Relaxed surfaces of Hf3ZrC4 (Pm-3m)

Miller indices refer to the conventional cell with roughly a = 4.7 Å. A slab's termination, or an adsorbate's site, needn't be the most stable one. Unless it was free, the lattice is the bulk crystal's, which may come from another functional.

A (100) slab (8 C, 6 Hf and 2 Zr atoms), relaxed in RPBE with the first 8 atoms held:
16
Lattice="4.6917 0 0 0 4.6917 0 0 0 22.0376" pbc="T T F"
C 0 0 6.219
C 2.346 2.346 6.248
Hf 2.346 0 6.337
Hf 0 2.346 6.337
Zr 0 0 8.596
C 2.346 0 8.596
C 0 2.346 8.596
Hf 2.346 2.346 8.596
C 0 0 10.941
Hf 2.346 0 10.915
Hf 0 2.346 10.915
C 2.346 2.346 10.935
Zr 0 0 13.212
Hf 2.346 2.346 13.17
C 2.346 0 13.274
C 0 2.346 13.274

A (100) slab with N added as an adsorbate (16 C, 12 Hf, 1 N and 4 Zr atoms), relaxed in RPBE with the first 16 atoms held:
33
Lattice="4.6917 4.6917 0 -4.6917 4.6917 0 0 0 22.0376" pbc="T T F"
C 0 0 6.219
C -2.346 2.346 6.248
C 2.346 2.346 6.248
C 0 4.692 6.219
Hf 0 2.346 6.337
Hf -2.346 4.692 6.337
Hf 2.346 4.692 6.337
Hf 0 7.038 6.337
Zr 0 0 8.596
Hf -2.346 2.346 8.596
C 0 2.346 8.596
Hf 2.346 2.346 8.596
C -2.346 4.692 8.596
Zr 0 4.692 8.596
C 2.346 4.692 8.596
C 0 7.038 8.596
Hf 0.009 2.34 10.927
Hf -2.352 4.698 10.919
Hf 2.346 4.686 10.911
C -2.338 7.038 10.932
Hf -0.013 7.044 10.897
C 2.337 7.035 10.943
C -0.002 9.377 10.945
C 0.002 4.699 10.954
C -0.01 2.346 13.193
Zr 0.012 4.746 13.211
Hf -2.303 7.038 13.205
Hf 2.274 7.03 13.153
Zr 0.003 9.351 13.245
C -2.294 4.641 13.251
C 2.371 4.687 13.258
C 0.01 7.026 13.281
N 0.441 2.039 14.387

A (100) slab with N added as an adsorbate (16 C, 12 Hf, 1 N and 4 Zr atoms), relaxed in RPBE with the first 16 atoms held:
33
Lattice="4.6917 4.6917 0 -4.6917 4.6917 0 0 0 22.0376" pbc="T T F"
C 0 0 6.219
C -2.346 2.346 6.248
C 2.346 2.346 6.248
C 0 4.692 6.219
Hf 0 2.346 6.337
Hf -2.346 4.692 6.337
Hf 2.346 4.692 6.337
Hf 0 7.038 6.337
Zr 0 0 8.596
Hf -2.346 2.346 8.596
C 0 2.346 8.596
Hf 2.346 2.346 8.596
C -2.346 4.692 8.596
Zr 0 4.692 8.596
C 2.346 4.692 8.596
C 0 7.038 8.596
Hf 0.006 2.342 10.916
C 2.346 2.357 10.929
Hf -2.346 4.699 10.925
Hf 2.346 4.678 10.903
Hf -0.006 7.033 10.916
C 2.346 7.026 10.942
C 0.009 4.692 10.951
C 4.683 4.692 10.951
C -2.346 4.684 13.146
Hf 2.346 2.384 13.204
Zr 0.038 4.703 13.234
Zr 4.654 4.703 13.234
Hf 2.346 6.968 13.158
C -0.02 2.382 13.256
C 2.346 4.702 13.283
C 0.02 7.074 13.256
N -2.346 5.07 14.394

A (100) slab with N added as an adsorbate (16 C, 12 Hf, 1 N and 4 Zr atoms), relaxed in RPBE with the first 16 atoms held:
33
Lattice="4.6917 4.6917 0 -4.6917 4.6917 0 0 0 22.0376" pbc="T T F"
C 0 0 6.219
C -2.346 2.346 6.248
C 2.346 2.346 6.248
C 0 4.692 6.219
Hf 0 2.346 6.337
Hf -2.346 4.692 6.337
Hf 2.346 4.692 6.337
Hf 0 7.038 6.337
Zr 0 0 8.596
Hf -2.346 2.346 8.596
C 0 2.346 8.596
Hf 2.346 2.346 8.596
C -2.346 4.692 8.596
Zr 0 4.692 8.596
C 2.346 4.692 8.596
C 0 7.038 8.596
Hf 0 2.346 10.919
C 2.346 2.36 10.943
Hf -2.345 4.692 10.92
C 0.011 4.692 10.948
Hf 2.346 4.692 10.911
C 4.68 4.692 10.947
Hf 0 7.038 10.919
C 2.346 7.023 10.943
C -2.345 4.692 13.088
Hf 2.346 2.392 13.195
Zr 0.033 4.692 13.238
Zr 4.659 4.692 13.238
Hf 2.346 6.992 13.195
C 0.001 2.346 13.265
C 2.345 4.692 13.282
C 0.001 7.038 13.265
N -2.344 4.692 14.388
